Relaxed surfaces of TiO2 (Pbcn)

Miller indices refer to the conventional cell with roughly a = 4.5 Å, b = 5.5 Å, c = 4.9 Å. A slab's termination, or an adsorbate's site, needn't be the most stable one. Unless it was free, the lattice is the bulk crystal's, which may come from another functional.

A (010) slab (16 O and 8 Ti atoms), relaxed in r2SCAN:
24
Lattice="4.5448 0 0 0 4.8941 0 0 0 24.4246" pbc="T T F"
O 3.394 2.636 7.305
O 1.151 4.705 7.305
Ti 2.272 1.224 7.88
Ti 0 3.671 8.333
O 3.493 0.327 8.849
O 1.052 2.12 8.849
O 3.488 2.812 10.08
O 1.057 4.529 10.08
Ti 0 1.224 10.478
Ti 2.272 3.671 11.197
O 3.317 0.385 11.58
O 1.228 2.062 11.58
O 3.317 2.832 12.844
O 1.228 4.51 12.844
Ti 2.272 1.224 13.228
Ti 0 3.671 13.947
O 3.488 0.365 14.345
O 1.057 2.082 14.345
O 3.493 2.774 15.575
O 1.052 4.567 15.575
Ti 0 1.224 16.092
Ti 2.272 3.671 16.544
O 3.394 0.189 17.12
O 1.151 2.258 17.12

A (111) slab (32 O and 16 Ti atoms), relaxed in r2SCAN:
48
Lattice="6.6789 0 0 3.0927 6.4417 0 0 0 25.6922" pbc="T T F"
O 3.228 5.816 7.431
O 5.242 3.796 7.802
O 7.356 5.576 7.76
O 2.269 3.354 8.304
Ti 5.534 0.327 8.404
O 6.972 1.803 8.427
Ti 6.996 3.902 8.376
Ti 3.801 4.558 8.566
Ti 2.071 1.53 9.025
O 4.02 1.458 9.194
O 5.036 6.067 9.438
O 9.098 5.806 9.856
O 6.836 4.078 10.211
O 4.228 3.854 10.512
O 2.037 2.07 10.75
Ti 4.04 2.142 11.073
Ti 5.472 5.371 11.113
O 5.877 1.681 11.306
O 3.867 0.038 11.495
Ti 8.802 6.067 11.711
Ti 7.181 2.957 11.753
O 4.078 6.135 12.098
O 8.641 4.316 12.319
O 6.005 4.108 12.67
O 3.766 2.334 13.022
O 1.131 2.126 13.373
O 5.693 0.306 13.594
Ti 2.591 3.485 13.939
Ti 0.97 0.375 13.981
O 5.905 6.404 14.197
O 3.895 4.76 14.386
Ti 4.3 1.071 14.579
Ti 5.732 4.3 14.619
O 7.735 4.371 14.942
O 5.543 2.587 15.18
O 2.935 2.363 15.481
O 0.674 0.635 15.837
O 4.735 0.375 16.255
O 5.751 4.984 16.498
Ti 7.701 4.911 16.667
Ti 5.971 1.884 17.127
Ti 2.776 2.54 17.316
O 2.8 4.639 17.265
Ti 4.238 6.115 17.288
O 7.502 3.088 17.388
O 2.415 0.866 17.932
O 4.529 2.646 17.89
O 6.544 0.626 18.261

A (021) slab (40 O and 20 Ti atoms), relaxed in r2SCAN:
60
Lattice="4.5448 0 0 0 11.2344 0 0 0 25.9633" pbc="T T F"
O 0.568 4.744 7.257
O 1.704 10.361 7.257
O 0.982 1.969 7.354
O 1.29 7.586 7.354
Ti 2.067 0.721 8.092
Ti 0.206 6.338 8.092
Ti 0.122 3.292 8.328
Ti 2.151 8.909 8.328
O 3.275 2.031 8.888
O 3.397 4.863 8.943
O 3.543 7.648 8.888
O 3.42 10.48 8.943
O 1.224 0.67 9.752
O 1.215 3.456 9.801
O 1.048 6.287 9.752
O 1.057 9.073 9.801
Ti 2.339 4.979 10.341
Ti 4.478 10.596 10.341
Ti 2.309 1.987 10.786
Ti 4.508 7.604 10.786
O 3.32 3.506 11.33
O 3.497 9.123 11.33
O 3.503 0.684 11.4
O 3.314 6.301 11.4
O 1.049 2.108 12.19
O 1.223 4.947 12.189
O 1.223 7.726 12.19
O 1.049 10.564 12.189
Ti 0.043 3.665 12.764
Ti 2.23 9.282 12.764
Ti 4.502 0.599 13.199
Ti 2.315 6.216 13.199
O 3.496 2.156 13.773
O 3.496 4.935 13.775
O 3.322 7.773 13.773
O 3.322 10.552 13.775
O 1.225 0.758 14.633
O 1.041 3.58 14.564
O 1.048 6.375 14.633
O 1.231 9.197 14.564
Ti 2.236 2.277 15.177
Ti 0.037 7.894 15.177
Ti 0.066 4.903 15.622
Ti 2.206 10.52 15.622
O 3.33 0.808 16.162
O 3.321 3.594 16.212
O 3.487 6.425 16.162
O 3.496 9.212 16.212
O 1.124 5.018 17.02
O 1.148 10.635 17.02
O 1.27 2.233 17.075
O 1.002 7.851 17.075
Ti 4.423 0.972 17.635
Ti 2.394 6.589 17.635
Ti 2.478 3.543 17.871
Ti 4.339 9.161 17.871
O 3.562 2.295 18.61
O 3.255 7.912 18.61
O 2.841 5.138 18.706
O 3.976 10.755 18.706

A (110) slab (24 O and 12 Ti atoms), relaxed in r2SCAN:
36
Lattice="4.8941 0 0 0 7.1456 0 0 0 24.1488" pbc="T T F"
O 0.283 3.062 7.444
O 2.164 6.635 7.444
O 4.5 0.453 8.083
O 2.841 4.025 8.083
Ti 3.802 2.239 8.269
Ti 3.539 5.812 8.269
Ti 1.24 0.046 8.95
O 2.028 1.734 8.909
Ti 1.207 3.619 8.95
O 0.419 5.307 8.909
O 4.509 2.703 9.85
O 2.832 6.276 9.85
O 0.393 0.149 10.851
O 2.054 3.722 10.851
Ti 3.605 2.86 11.642
Ti 3.736 6.433 11.642
O 2.838 1.165 11.673
O 4.503 4.738 11.673
Ti 1.158 0.713 12.507
O 0.391 2.408 12.476
Ti 1.289 4.285 12.507
O 2.056 5.981 12.476
O 2.84 3.424 13.298
O 4.501 6.996 13.298
O 2.062 0.87 14.299
O 0.385 4.442 14.299
O 4.475 1.839 15.24
Ti 3.687 3.527 15.199
O 2.866 5.412 15.24
Ti 3.654 7.1 15.199
Ti 1.355 1.333 15.88
Ti 1.092 4.906 15.88
O 2.053 3.12 16.065
O 0.394 6.693 16.065
O 2.73 0.511 16.705
O 4.611 4.083 16.705

A (120) slab (40 O and 20 Ti atoms), relaxed in r2SCAN:
60
Lattice="4.8941 0 0 0 10.6314 0 0 0 26.0072" pbc="T T F"
O 0.765 10.129 7.372
O 4.604 1.894 7.569
O 4.476 7.271 7.59
O 0.246 4.524 7.923
Ti 0.697 8.555 8.168
Ti 3.791 3.281 8.287
Ti 1.101 0.997 8.468
O 2.037 2.67 8.664
O 2.793 5.122 8.771
O 2.802 0.044 8.861
O 2.163 7.813 8.979
Ti 3.707 6.665 9.15
Ti 1.174 4.439 9.448
O 4.67 8.578 9.824
O 4.507 3.256 10.004
O 0.373 0.577 10.091
O 0.424 6.079 10.067
Ti 3.576 10.237 10.338
Ti 1.363 7.683 10.945
O 2.93 6.724 11.146
O 2.049 9.402 11.226
O 2.824 1.226 11.26
O 2.053 3.896 11.318
Ti 3.602 2.867 11.642
Ti 1.183 0.468 12.086
O 4.498 10.058 12.332
O 0.387 2.127 12.414
O 4.499 4.601 12.444
O 0.407 7.312 12.496
Ti 3.687 6.239 12.895
Ti 1.24 3.88 13.112
O 2.854 2.807 13.511
O 2.052 5.517 13.563
O 2.834 7.991 13.594
O 2.051 0.061 13.675
Ti 3.63 9.651 13.921
Ti 1.155 7.252 14.365
O 4.5 6.222 14.69
O 0.377 8.892 14.747
O 4.496 0.716 14.781
O 0.483 3.395 14.861
Ti 3.81 2.436 15.062
Ti 1.129 10.512 15.669
O 2.871 4.039 15.94
O 2.82 9.541 15.916
O 2.06 6.863 16.003
O 2.223 1.541 16.184
Ti 3.621 5.679 16.56
Ti 1.26 3.454 16.858
O 4.61 2.306 17.028
O 0.355 10.074 17.146
O 0.346 4.996 17.237
O 4.485 7.449 17.343
Ti 3.548 9.121 17.54
Ti 1.344 6.837 17.72
Ti 3.144 1.564 17.839
O 2.693 5.595 18.084
O 2.029 2.848 18.418
O 2.157 8.224 18.438
O 3.212 10.621 18.635

A (221) slab (56 O and 28 Ti atoms), relaxed in r2SCAN:
84
Lattice="7.1456 0 0 -2.8907 10.3975 0 0 0 27.1636" pbc="T T F"
O 6.607 1.108 7.463
O 4.01 0.745 8.281
O 5.324 3.203 8.303
O 0.13 8.711 8.404
Ti 5.766 0.041 8.595
O 1.751 1.81 8.57
Ti -0.194 2.507 8.73
O 2.779 4.247 8.735
Ti -0.713 10.332 8.753
Ti 3.624 2.617 8.853
O -2.451 9.508 8.871
O 3.727 6.857 9.046
O 6.268 1.242 9.936
O 1.098 6.398 9.874
O 2.381 8.976 9.851
Ti 2.87 5.553 9.964
O 0.163 3.883 10.054
Ti 0.666 8.238 10.061
Ti 4.214 8.177 10.208
O -1.17 7.408 10.401
Ti -0.653 5.571 10.46
O -0.214 10.084 10.478
O 4.742 4.855 10.605
O 3.728 2.296 10.658
O 2.385 4.372 11.586
O 3.389 6.962 11.565
O 1.169 1.792 11.669
O 4.364 9.624 11.701
Ti 6.478 0.841 11.909
Ti 2.875 0.99 11.922
Ti 0.817 3.611 12.033
Ti 4.363 3.643 12.04
O 4.715 0.251 12.246
O 5.976 2.831 12.155
O -0.154 5.404 12.162
O 0.827 8.06 12.304
O 3.394 2.358 13.221
O -1.742 7.584 13.335
O -0.501 10.169 13.256
O 4.414 5.015 13.392
Ti 3.531 6.774 13.35
Ti -0.018 6.883 13.565
Ti 1.382 9.305 13.598
O -0.159 0.775 13.771
O 3.106 8.604 13.828
Ti -2.167 9.414 13.813
O 0.86 3.432 13.943
O 1.865 6.019 13.908
O -0.461 5.539 14.918
O 0.538 8.128 14.86
O 4.408 0.387 15.001
O 5.425 2.959 15.009
Ti -0.109 2.147 15.123
Ti 3.438 2.179 15.13
Ti 1.38 4.8 15.242
Ti 4.923 4.949 15.255
O 3.086 3.999 15.495
O 4.146 6.564 15.462
O 1.87 1.418 15.577
O -2.024 9.225 15.599
O 0.527 3.494 16.506
O 6.659 0.935 16.559
Ti 4.908 0.22 16.704
O 1.578 6.104 16.686
O 2.534 8.779 16.763
Ti 4.296 8.01 16.956
O 4.092 1.907 17.109
Ti 0.698 7.95 17.103
Ti 1.385 0.237 17.2
O 5.133 4.548 17.228
O -1.017 7.212 17.312
O 0.266 9.79 17.29
O -2.363 9.331 18.118
Ti 0.631 3.173 18.31
O 3.815 6.68 18.293
O 1.476 1.543 18.428
Ti 4.449 3.283 18.433
Ti 2.077 5.856 18.411
O 2.504 3.98 18.593
Ti -1.511 5.749 18.569
O 1.235 7.476 18.759
O 6.077 2.587 18.861
O 0.245 5.045 18.883
O 4.794 4.682 19.701
